Relaxed structures from a DFT study of interstitial H near the interface of amorphous Al2O3 on amorphous InGaZn4O7

They can include metastable forms and reference structures, such as a clean host or a free molecule. Learned potentials proposed many of the starting structures, and made any amorphous part.

A periodic cell (Al52Ga11HIn11O155Zn44, charge +1), relaxed in r2SCAN:
274
Lattice="11 0 0 0 11 0 0 0 25.5228" pbc="T T T"
Al 3.616 1.353 0.041
Zn 3.541 4.39 0.015
Zn 0.574 1.327 0.116
O 5.461 3.844 0.128
O 8.562 7.747 0.188
Al 10.673 4.575 0.337
Zn 2.259 6.952 0.356
Zn 10.529 7.889 0.421
Zn 5.098 8.642 0.379
Ga 6.648 0.502 0.483
In 7.543 5.829 0.615
O 7.018 9.735 0.584
O 3.215 8.825 0.784
O 2.992 5.589 1.437
O 6.02 7.212 1.453
Zn 8.599 2.226 1.6
O 3.922 1.875 1.707
O 10.534 1.506 1.783
O 7.641 4.109 1.985
O 6.783 1.367 2.101
O 10.838 4.459 2.138
O 0.881 7.594 2.095
In 7.766 8.453 2.127
In 5.655 3.221 2.241
Zn 4.462 6.509 2.375
Zn 1.349 5.69 2.575
O 8.765 6.643 2.647
Zn 2.377 8.869 2.613
Zn 10.754 10.864 2.751
O 9.558 9.372 2.966
Ga 3.055 0.949 3.06
O 1.701 10.648 3.069
H 8.849 2.456 3.224
Zn 0.326 2.753 3.165
O 4.831 4.872 3.346
Zn 10.466 7.64 3.508
In 8.928 4.769 3.598
O 3.818 7.903 3.631
O 6.976 9.621 3.659
O 2.156 2.409 3.84
O 4.411 10.982 3.845
Zn 6.324 0.635 3.851
O 5.523 2.499 4.365
Zn 5.296 8.944 4.414
O 1.951 5.483 4.455
Ga 8.693 10.025 4.604
In 3.398 3.851 4.684
O 10.315 0.175 4.787
O 10.25 3.378 4.753
Zn 5.741 5.745 4.83
O 0.939 8.371 4.851
O 9.949 6.31 5.094
Zn 2.624 7.316 5.084
Zn 1.072 10.327 5.137
O 7.563 4.998 5.246
O 7.705 0.459 5.36
O 6.363 7.371 5.582
Zn 4.31 0.507 5.713
In 0.39 4.85 5.772
O 8.911 8.666 5.832
Zn 9.464 1.589 5.896
Ga 8.153 6.851 5.898
In 6.473 3.231 6.139
O 4.666 4.631 6.099
O 2.457 0.219 6.195
O 5.141 9.759 6.181
In 10.759 7.96 6.585
O 1.867 3.588 6.651
O 3.319 7.763 6.847
Zn 6.695 10.803 6.911
O 5.422 1.447 7.037
Zn 1.541 1.66 6.985
O 8.211 2.457 7.138
Zn 5.386 8.183 7.255
O 0.618 6.192 7.441
O 0.778 9.477 7.508
Zn 2.775 9.604 7.451
O 10.724 1.5 7.566
O 8.735 6.87 7.736
Zn 4.704 5.096 7.972
O 6.297 4.046 8.186
Zn 2.383 6.798 8.221
O 6.736 9.558 8.409
Zn 9.743 2.881 8.542
Ga 2.007 3.831 8.514
O 5.611 6.747 8.512
Zn 4.251 1.185 8.572
Zn 0.053 10.861 8.623
Zn 7.015 2.343 8.767
Zn 7.329 5.63 8.835
O 2.574 2.105 8.872
Zn 10.268 5.736 8.926
O 3.875 10.291 8.92
O 3.146 5.124 9.115
In 8.383 8.493 9.15
O 8.816 4.479 9.328
O 0.416 4.014 9.39
O 9.509 10.162 9.658
O 5.715 1.399 9.913
O 2.38 7.728 9.852
O 8.575 2.051 10.048
Zn 5.697 10.219 10.063
O 10.42 7.17 10.227
O 1.168 10.975 10.243
O 7.527 7.065 10.404
Zn 5.522 7.263 10.381
In 2.846 9.607 10.694
Ga 8.56 0.384 10.8
In 2.154 1.703 10.971
Ga 1.069 7.272 11.03
Ga 8.428 3.683 11.096
Zn 3.462 5.113 11.223
O 4.781 8.835 11.228
O 6.605 3.92 11.312
O 7.186 10.34 11.308
Ga 5.418 2.484 11.369
Zn 0.414 4.404 11.357
Zn 10.784 10 11.395
O 3.711 3.191 11.47
Zn 8.973 6.946 11.73
O 3.505 0.315 11.787
O 9.611 4.946 11.819
O 4.943 6.146 11.926
O 1.696 5.779 12.016
O 1.187 8.821 12.018
O 0.722 2.668 12.133
O 9.765 0.432 12.17
O 9.402 8.665 12.609
Zn 6.476 5.306 12.755
O 8.449 2.647 12.852
Zn 4.745 7.843 12.979
Zn 7.741 9.586 13.007
O 5.645 1.629 13.098
Ga 10.183 1.997 13.117
Al 4.132 0.536 13.395
O 8.009 6.245 13.581
Zn 0.007 8.593 13.674
Zn 9.668 5.281 13.778
O 3.007 7.537 13.845
Al 1.994 6.078 14.001
Ga 7.114 2.427 14.096
Zn 1.575 2.693 14.129
Zn 4.314 3.269 14.054
O 6.351 8.329 14.08
O 2.727 4.437 14.191
O 0.203 6.678 14.187
O 3.198 1.67 14.256
O 6.187 4.08 14.31
O 4.232 9.984 14.307
O 0.217 1.237 14.378
O 10.518 3.718 14.367
O 7.213 10.646 14.58
O 1.238 9.622 14.812
Al 2.86 8.919 14.921
Al 7.579 7.318 14.955
Al 5.79 9.769 15.235
Al 0.369 10.998 15.532
O 7.801 1.896 15.741
O 9.062 7.828 15.814
O 1.797 6.009 15.94
O 9.715 10.423 15.937
Al 8.131 0.187 15.958
Al 5.893 4.783 16.04
O 4.34 5.705 15.987
Al 0.163 6.725 16.022
O 4.589 3.255 16.132
Al 10.753 3.775 16.091
Al 2.948 4.457 16.118
O 1.491 3.261 16.227
O 6.82 6.378 16.209
O 5.328 0.165 16.526
O 10.093 5.418 16.554
O 3.188 8.417 16.568
O 6.372 8.902 16.678
O 0.905 0.542 17.035
O 7.39 4.157 16.965
Al 9.731 8.97 16.962
Al 4.834 1.789 17.083
O 0.332 8.195 17.05
O 9.848 2.865 17.226
Al 3.525 6.503 17.401
Al 1.615 2.006 17.507
Al 7.957 2.532 17.511
Al 8.546 5.368 17.525
O 7.735 0.023 17.707
Al 6.431 7.463 17.783
Al 1.922 8.658 17.81
O 3.282 1.538 17.915
O 3.056 4.742 17.904
Al 6.079 10.246 17.951
O 6.161 2.332 18.187
O 5.036 6.557 18.421
O 7.794 6.608 18.55
O 2.428 7.209 18.613
O 9.475 9.435 18.663
O 2.2 10.045 18.82
O 1.092 2.945 18.903
O 8.78 1.907 19.083
Al 10.196 3.074 19.088
O 9.176 4.58 19.077
O 5.997 8.827 19.066
Al 8.941 0.147 19.237
Al 3.315 0.348 19.23
O 5.075 0.125 19.294
Al 2.508 4.191 19.464
Al 5.741 3.102 19.702
O 6.458 4.694 20.039
O 3.94 3.108 20.079
O 1.136 5.301 20.051
Al 8.188 5.623 20.142
Al 5.199 5.938 20.072
O 0.725 8.411 20.142
Al 9.996 8.509 20.065
O 10.671 0.255 20.262
Al 2.024 6.968 20.32
Al 1.18 10.145 20.416
O 9.335 6.995 20.467
O 3.573 5.584 20.617
Al 5.058 8.654 20.566
O 7.76 10.829 20.567
Al 6.097 0.35 20.802
O 2.451 0.422 20.781
O 10.53 3.029 20.929
O 3.324 8.351 20.966
O 5.9 2.06 21.126
O 5.867 7.163 21.182
Al 0.567 4.366 21.402
O 9.51 9.193 21.649
Al 10.743 1.433 21.667
O 5.338 10.002 21.659
Al 4.251 2.625 21.825
O 2.184 3.759 22.024
O 8.367 5.536 22.018
O 1.837 6.647 22.127
Al 9.028 7.288 22.193
Al 8.403 10.502 22.244
O 0.96 10.06 22.357
Al 3.288 5.335 22.487
Al 2.359 0.312 22.576
O 9.252 1.133 22.555
Al 2.98 8.073 22.737
O 3.967 1.147 22.766
O 4.711 4.078 22.786
O 1.069 1.608 22.933
O 10.794 4.814 22.947
O 7.639 7.915 23.028
O 6.867 0.326 23.087
O 4.212 6.827 23.145
Al 5.973 7.214 23.081
Al 8.962 4.571 23.329
O 10.439 7.488 23.277
O 7.56 3.363 23.419
Al 10.621 9.305 23.369
Al 5.087 10.579 23.385
O 3.272 9.841 23.48
Al 7.946 1.657 23.627
Al 0.824 6.353 23.649
Al 1.633 3.269 23.75
O 8.976 9.941 23.908
Al 6.027 4.194 23.982
O 2.282 5.09 24.071
O 5.761 8.865 24.098
O 6.505 5.864 24.208
O 1.949 7.859 24.222
Al 7.704 8.888 24.558
O 2.994 2.726 24.749
Al 2.135 9.558 25.005
O 5.043 0.414 25.091
O 0.378 3.167 25.077
O 9.082 4.769 25.102
O 0.308 9.527 25.087
O 8.079 1.506 25.371
O 0.359 6.138 25.429
O 2.192 0.302 25.499

A periodic cell (Al52Ga11HIn11O155Zn44, net moment 1 μB), relaxed in r2SCAN:
274
Lattice="11 0 0 0 11 0 0 0 25.5228" pbc="T T T"
O 2.135 0.309 0.007
Zn 3.456 4.391 0.021
Al 3.562 1.317 0.091
Zn 0.506 1.313 0.225
O 8.573 7.768 0.154
Al 10.697 4.558 0.329
Zn 2.227 7.008 0.425
Zn 10.525 7.891 0.442
Zn 5.082 8.591 0.382
Ga 6.64 0.483 0.539
In 7.625 5.833 0.644
O 7 9.721 0.59
O 3.208 8.854 0.782
Zn 8.597 2.31 1.447
O 3.031 5.597 1.414
O 6.019 7.168 1.413
O 3.979 1.902 1.711
O 10.387 1.539 1.833
O 7.668 3.987 2.034
O 10.864 4.45 2.11
O 0.902 7.584 2.069
In 7.762 8.433 2.135
O 6.873 1.345 2.151
Zn 4.495 6.487 2.417
In 5.703 3.135 2.516
O 8.71 6.56 2.498
Zn 1.366 5.663 2.586
Zn 2.388 8.906 2.655
Zn 10.741 10.889 2.828
O 9.558 9.337 2.969
O 1.691 10.684 3.016
Ga 3.058 0.958 3.086
Zn 0.321 2.765 3.172
O 4.832 4.846 3.394
Zn 10.532 7.676 3.538
In 8.916 4.811 3.635
O 3.811 7.889 3.62
O 6.975 9.539 3.682
O 2.159 2.443 3.792
O 4.431 10.961 3.785
Zn 6.361 0.522 3.866
O 5.471 2.422 4.51
O 1.915 5.477 4.459
Zn 5.256 8.947 4.473
Ga 8.692 9.996 4.635
O 10.176 3.362 4.692
O 10.312 0.157 4.802
In 3.34 3.855 4.791
O 0.952 8.387 4.832
Zn 5.713 5.765 4.902
O 9.927 6.324 5.015
Zn 2.615 7.292 5.087
O 7.546 5.009 5.271
Zn 1.052 10.338 5.28
O 7.7 0.414 5.37
O 6.375 7.401 5.591
Zn 4.39 0.632 5.665
In 0.332 4.829 5.772
Zn 9.463 1.587 5.909
Ga 8.152 6.868 5.933
O 8.948 8.656 5.869
O 2.53 0.313 6.13
O 4.658 4.654 6.148
In 6.488 3.257 6.23
O 5.045 9.793 6.218
O 1.864 3.602 6.644
In 10.803 7.981 6.612
O 3.312 7.727 6.823
Zn 6.673 10.794 6.931
Zn 1.569 1.658 7.024
O 5.482 1.46 7.104
O 8.246 2.478 7.149
Zn 5.418 8.172 7.272
Zn 2.972 9.646 7.324
O 0.601 6.193 7.429
O 0.861 9.573 7.377
O 10.755 1.5 7.578
O 8.741 6.857 7.752
Zn 4.71 5.114 8.03
Zn 2.394 6.815 8.218
O 6.278 4.033 8.255
O 6.774 9.572 8.419
Zn 9.741 2.882 8.532
Ga 2.006 3.853 8.516
Zn 4.27 1.196 8.59
O 5.614 6.759 8.556
Zn 0.099 10.851 8.61
Zn 7.022 2.32 8.788
O 2.602 2.139 8.889
Zn 7.326 5.628 8.867
Zn 10.261 5.732 8.929
O 3.895 10.31 8.924
O 3.13 5.14 9.151
In 8.388 8.495 9.165
O 8.822 4.473 9.349
O 0.423 4.017 9.401
O 9.562 10.145 9.662
O 2.366 7.748 9.843
O 5.719 1.383 9.955
O 8.595 2.041 10.062
Zn 5.72 10.223 10.067
O 10.437 7.164 10.234
O 1.194 10.982 10.238
O 7.544 7.076 10.439
Zn 5.544 7.287 10.406
In 2.868 9.619 10.671
Ga 8.595 0.368 10.797
In 2.165 1.711 10.971
Ga 1.083 7.276 11.036
Ga 8.446 3.682 11.092
Zn 3.477 5.119 11.22
O 6.626 3.91 11.344
O 4.78 8.85 11.252
O 7.225 10.326 11.31
Ga 5.435 2.482 11.385
Zn 0.424 4.408 11.357
Zn 10.819 10.001 11.386
O 3.733 3.198 11.543
Zn 8.998 6.947 11.737
O 3.488 0.321 11.815
O 9.625 4.946 11.834
O 4.948 6.142 11.946
O 1.706 5.785 12.034
O 1.206 8.82 12.032
O 9.795 0.42 12.178
O 0.739 2.672 12.15
O 9.411 8.645 12.646
Zn 6.488 5.313 12.753
O 8.467 2.642 12.867
Zn 4.741 7.845 12.974
Zn 7.756 9.578 13.004
O 5.65 1.622 13.121
Ga 10.195 1.986 13.114
Al 4.13 0.541 13.411
O 8.012 6.23 13.604
Zn 0.026 8.594 13.672
Zn 9.676 5.281 13.779
O 3.011 7.537 13.857
Zn 4.311 3.28 14
Al 2 6.081 13.991
Ga 7.12 2.429 14.092
Zn 1.582 2.691 14.125
O 6.346 8.316 14.097
O 2.725 4.44 14.202
O 0.217 6.675 14.207
O 3.208 1.672 14.294
O 6.191 4.077 14.312
O 4.234 9.986 14.32
O 0.214 1.249 14.403
O 10.531 3.727 14.376
O 7.219 10.63 14.586
O 1.246 9.625 14.829
Al 2.866 8.923 14.92
Al 7.582 7.311 14.955
Al 5.795 9.756 15.231
Al 0.372 0 15.54
O 7.8 1.889 15.745
O 9.051 7.823 15.834
O 9.718 10.421 15.944
Al 8.133 0.182 15.954
Al 5.895 4.775 16.029
O 4.358 5.712 15.975
O 1.824 6.022 15.962
Al 0.182 6.714 16.031
O 4.59 3.261 16.128
Al 10.755 3.774 16.093
Al 2.968 4.449 16.103
O 1.493 3.264 16.234
O 6.85 6.365 16.23
O 5.328 0.162 16.53
O 10.1 5.418 16.571
O 3.195 8.417 16.57
O 6.359 8.898 16.686
O 7.387 4.148 16.968
Al 9.734 8.966 16.957
O 0.898 0.532 17.053
Al 4.83 1.789 17.063
O 0.333 8.191 17.055
O 9.849 2.857 17.225
Al 3.511 6.509 17.368
Al 1.612 2.001 17.497
Al 7.954 2.527 17.503
Al 8.524 5.386 17.503
O 7.734 0.015 17.705
Al 6.423 7.463 17.783
Al 1.925 8.653 17.8
O 3.28 1.531 17.903
O 3.066 4.745 17.886
Al 6.073 10.247 17.953
O 6.156 2.324 18.179
O 5.023 6.562 18.413
O 7.779 6.608 18.567
O 2.424 7.204 18.606
O 9.469 9.423 18.659
O 2.208 10.03 18.819
O 1.089 2.945 18.897
O 8.775 1.901 19.082
Al 10.186 3.074 19.074
O 9.165 4.579 19.069
O 5.988 8.826 19.069
Al 8.928 0.137 19.218
Al 3.315 0.343 19.215
O 5.071 0.121 19.304
Al 2.498 4.189 19.421
Al 5.729 3.102 19.683
O 3.924 3.119 20.032
O 6.449 4.693 20.044
O 1.142 5.29 20.05
Al 8.185 5.621 20.132
Al 5.192 5.942 20.056
O 0.722 8.4 20.139
Al 9.995 8.495 20.052
O 10.668 0.24 20.246
Al 2.028 6.965 20.312
Al 1.179 10.134 20.398
O 9.338 6.982 20.468
O 7.744 10.813 20.546
O 3.564 5.602 20.607
Al 5.037 8.656 20.556
O 2.439 0.425 20.764
Al 6.087 0.351 20.829
O 10.528 3.02 20.921
O 3.304 8.355 20.97
O 5.864 2.069 21.113
O 5.85 7.167 21.182
Al 0.596 4.332 21.388
Al 10.739 1.416 21.644
O 9.507 9.179 21.638
O 5.298 9.994 21.657
Al 4.182 2.639 21.776
O 2.221 3.715 22.008
O 8.361 5.546 22.032
O 1.836 6.642 22.126
Al 9.019 7.294 22.189
Al 8.393 10.482 22.213
O 0.953 10.051 22.343
O 9.242 1.114 22.518
Al 3.287 5.35 22.465
Al 2.346 0.307 22.557
O 3.946 1.16 22.741
O 4.722 4.109 22.688
Al 2.965 8.08 22.741
O 1.064 1.602 22.911
O 10.825 4.791 22.931
O 6.834 0.331 22.998
O 7.624 7.938 23.013
O 4.205 6.838 23.146
Al 5.957 7.254 23.078
O 7.611 3.367 23.298
Al 9.026 4.555 23.295
O 10.436 7.479 23.266
Al 10.61 9.301 23.362
Al 5.064 10.598 23.378
Al 7.913 1.647 23.549
O 3.251 9.862 23.494
Al 1.649 3.226 23.744
Al 6.116 4.27 23.739
Al 0.835 6.355 23.65
O 8.958 9.954 23.887
O 2.282 5.059 24.04
O 5.744 8.891 24.099
O 6.492 5.888 24.218
O 1.949 7.852 24.23
Al 7.697 8.901 24.556
O 3.038 2.713 24.751
Al 2.111 9.562 25.012
O 5.046 0.489 25.082
O 0.411 3.138 25.085
O 9.092 4.71 25.083
O 0.29 9.522 25.07
O 7.961 1.516 25.283
H 5.407 2.759 25.302
O 5.541 3.713 25.398
O 0.356 6.127 25.411

A periodic cell (Al52Ga11HIn11O155Zn44, charge -1), relaxed in r2SCAN:
274
Lattice="11 0 0 0 11 0 0 0 25.5228" pbc="T T T"
Zn 3.462 4.38 0.023
Al 3.561 1.311 0.078
O 8.571 7.756 0.145
Zn 0.507 1.314 0.238
Al 10.694 4.551 0.325
Zn 2.216 7.006 0.435
Zn 5.078 8.585 0.389
Ga 6.631 0.474 0.544
Zn 10.517 7.878 0.461
In 7.614 5.814 0.648
O 7.002 9.713 0.588
O 3.201 8.855 0.776
O 3.032 5.59 1.407
O 6.013 7.163 1.407
Zn 8.588 2.303 1.455
O 3.974 1.892 1.695
O 10.378 1.525 1.822
O 7.649 3.981 2.021
O 10.871 4.438 2.099
O 0.902 7.574 2.061
In 7.761 8.419 2.141
O 6.868 1.336 2.151
Zn 4.496 6.476 2.423
In 5.692 3.129 2.537
O 8.71 6.544 2.485
Zn 1.37 5.642 2.595
Zn 2.386 8.899 2.663
Zn 10.737 10.883 2.831
O 9.56 9.322 2.976
O 1.691 10.68 2.998
Ga 3.059 0.954 3.082
Zn 0.315 2.756 3.172
O 4.823 4.843 3.413
Zn 10.54 7.663 3.538
In 8.904 4.796 3.633
O 3.813 7.886 3.617
O 6.982 9.528 3.69
O 2.157 2.436 3.787
O 4.439 10.952 3.769
Zn 6.376 0.507 3.863
O 5.461 2.402 4.53
O 1.905 5.477 4.472
Zn 5.246 8.959 4.471
Ga 8.704 9.987 4.648
O 10.163 3.346 4.69
O 10.322 0.148 4.805
In 3.329 3.854 4.809
O 0.971 8.397 4.819
Zn 5.708 5.776 4.911
O 9.918 6.338 5.012
Zn 2.623 7.28 5.09
O 7.542 5.012 5.275
Zn 1.075 10.35 5.27
O 7.709 0.411 5.372
Zn 4.411 0.674 5.645
O 6.383 7.412 5.598
In 0.314 4.822 5.786
Zn 9.467 1.601 5.891
Ga 8.161 6.869 5.934
O 8.952 8.67 5.914
O 2.552 0.334 6.119
In 6.494 3.269 6.235
O 4.667 4.654 6.16
O 5.035 9.809 6.22
In 10.832 7.998 6.6
O 1.877 3.604 6.655
O 3.328 7.726 6.824
Zn 6.676 10.794 6.928
Zn 1.567 1.666 7.008
O 5.503 1.464 7.124
O 8.252 2.481 7.151
Zn 5.422 8.169 7.264
Zn 3.009 9.662 7.298
O 0.609 6.211 7.44
O 0.896 9.585 7.376
O 10.76 1.5 7.58
O 8.72 6.828 7.76
Zn 4.712 5.115 8.036
Zn 2.401 6.823 8.22
O 6.279 4.029 8.276
O 6.772 9.576 8.422
Zn 9.741 2.889 8.519
Ga 2.01 3.855 8.521
Zn 4.269 1.2 8.584
O 5.612 6.762 8.563
Zn 0.106 10.85 8.602
Zn 7.019 2.302 8.777
O 2.613 2.147 8.915
Zn 7.328 5.626 8.861
Zn 10.266 5.734 8.916
O 3.903 10.313 8.929
In 8.391 8.488 9.13
O 3.135 5.139 9.171
O 0.43 4.017 9.413
O 8.829 4.475 9.359
O 9.565 10.135 9.664
O 2.389 7.739 9.86
O 5.715 1.383 9.963
O 8.598 2.037 10.062
Zn 5.725 10.226 10.065
O 10.45 7.152 10.244
O 1.195 10.98 10.241
O 7.549 7.091 10.443
Zn 5.551 7.297 10.407
In 2.871 9.623 10.664
Ga 8.6 0.363 10.791
In 2.164 1.713 10.975
Ga 1.095 7.269 11.04
Ga 8.453 3.681 11.085
Zn 3.485 5.123 11.211
O 4.783 8.857 11.261
O 7.218 10.348 11.325
Ga 5.446 2.479 11.388
O 6.635 3.905 11.358
Zn 0.425 4.411 11.356
Zn 10.82 9.989 11.371
O 3.751 3.205 11.605
Zn 9.007 6.949 11.724
O 3.477 0.322 11.828
O 9.627 4.943 11.843
O 4.953 6.144 11.951
O 1.206 8.816 12.038
O 1.712 5.782 12.05
O 9.801 0.41 12.176
O 0.741 2.673 12.161
Zn 6.496 5.317 12.749
O 9.408 8.637 12.66
O 8.472 2.638 12.876
Zn 4.739 7.845 12.97
Zn 7.755 9.577 12.999
O 5.653 1.613 13.13
Ga 10.196 1.975 13.107
Al 4.127 0.545 13.418
O 8.012 6.227 13.614
Zn 0.029 8.593 13.669
Zn 9.678 5.284 13.78
Zn 4.297 3.292 13.946
O 3.013 7.538 13.866
Al 2.003 6.082 13.99
Ga 7.118 2.429 14.092
Zn 1.577 2.692 14.128
O 6.34 8.314 14.1
O 2.718 4.441 14.215
O 0.225 6.678 14.224
O 3.207 1.677 14.306
O 6.185 4.074 14.308
O 4.231 9.99 14.326
O 0.203 1.255 14.415
O 10.54 3.738 14.383
O 7.221 10.622 14.591
O 1.246 9.63 14.831
Al 2.865 8.927 14.921
Al 7.577 7.311 14.956
Al 5.793 9.753 15.23
Al 0.37 0.001 15.544
O 7.797 1.885 15.748
O 9.033 7.826 15.847
O 9.718 10.422 15.948
Al 8.131 0.179 15.956
Al 5.891 4.769 16.02
O 4.359 5.709 15.974
O 1.838 6.027 15.982
Al 0.196 6.71 16.043
O 4.589 3.26 16.124
Al 10.758 3.777 16.097
Al 2.98 4.434 16.104
O 1.494 3.262 16.242
O 6.846 6.362 16.232
O 5.327 0.162 16.532
O 10.105 5.423 16.583
O 3.192 8.422 16.571
O 6.345 8.895 16.688
O 7.387 4.147 16.961
Al 9.73 8.965 16.957
O 0.896 0.531 17.058
Al 4.828 1.789 17.056
O 0.33 8.194 17.056
O 9.848 2.858 17.225
Al 3.495 6.503 17.358
Al 1.612 1.999 17.501
Al 7.953 2.529 17.5
Al 8.518 5.391 17.499
O 7.731 0.005 17.705
Al 6.412 7.459 17.779
Al 1.923 8.655 17.801
O 3.28 1.526 17.901
O 3.07 4.736 17.889
Al 6.069 10.245 17.955
O 6.155 2.321 18.173
O 5.01 6.564 18.408
O 7.768 6.605 18.567
O 2.414 7.2 18.601
O 9.469 9.422 18.659
O 2.209 10.03 18.821
O 1.087 2.941 18.901
O 8.772 1.898 19.077
Al 10.182 3.073 19.073
O 9.157 4.576 19.065
O 5.986 8.823 19.068
Al 8.924 0.134 19.217
Al 3.317 0.342 19.219
O 5.072 0.119 19.311
Al 2.499 4.189 19.427
Al 5.725 3.094 19.679
O 3.922 3.107 20.028
O 6.442 4.687 20.034
O 1.133 5.288 20.043
Al 5.184 5.936 20.048
Al 8.178 5.62 20.129
O 0.72 8.4 20.134
Al 9.994 8.493 20.051
O 10.666 0.241 20.241
Al 2.022 6.961 20.308
Al 1.176 10.134 20.4
O 9.335 6.981 20.46
O 7.743 10.806 20.542
O 3.556 5.592 20.595
Al 5.033 8.647 20.552
Al 6.088 0.345 20.845
O 2.437 0.421 20.765
O 10.519 3.018 20.917
O 3.301 8.346 20.962
O 5.865 2.067 21.109
O 5.848 7.157 21.171
Al 0.59 4.33 21.383
Al 10.734 1.415 21.642
O 9.507 9.178 21.632
O 5.294 9.98 21.656
Al 4.18 2.631 21.772
O 2.216 3.712 21.994
O 8.359 5.544 22.022
O 1.833 6.637 22.118
Al 9.016 7.292 22.182
Al 8.392 10.474 22.212
O 0.946 10.05 22.341
O 9.238 1.108 22.514
Al 3.283 5.343 22.459
Al 2.342 0.303 22.561
O 3.946 1.151 22.732
O 4.72 4.107 22.667
Al 2.963 8.073 22.737
O 1.063 1.603 22.896
O 10.82 4.792 22.919
O 6.828 0.327 22.977
O 7.62 7.944 22.998
O 4.204 6.832 23.131
Al 5.956 7.25 23.073
O 7.609 3.362 23.278
Al 9.022 4.553 23.289
O 10.436 7.474 23.252
Al 10.607 9.293 23.367
Al 5.06 10.58 23.379
Al 7.906 1.643 23.544
O 3.248 9.85 23.481
Al 0.834 6.35 23.648
Al 1.649 3.224 23.739
Al 6.115 4.267 23.72
O 8.954 9.948 23.884
O 2.282 5.051 24.03
O 5.741 8.881 24.097
O 6.496 5.885 24.193
O 1.951 7.841 24.224
Al 7.697 8.891 24.558
O 3.043 2.709 24.734
Al 2.106 9.553 25.008
O 5.042 0.472 25.072
O 0.41 3.135 25.071
O 9.089 4.703 25.072
O 0.287 9.505 25.067
O 7.94 1.515 25.275
H 5.432 2.759 25.308
O 5.539 3.718 25.367
O 0.351 6.12 25.4
O 2.13 0.308 25.486
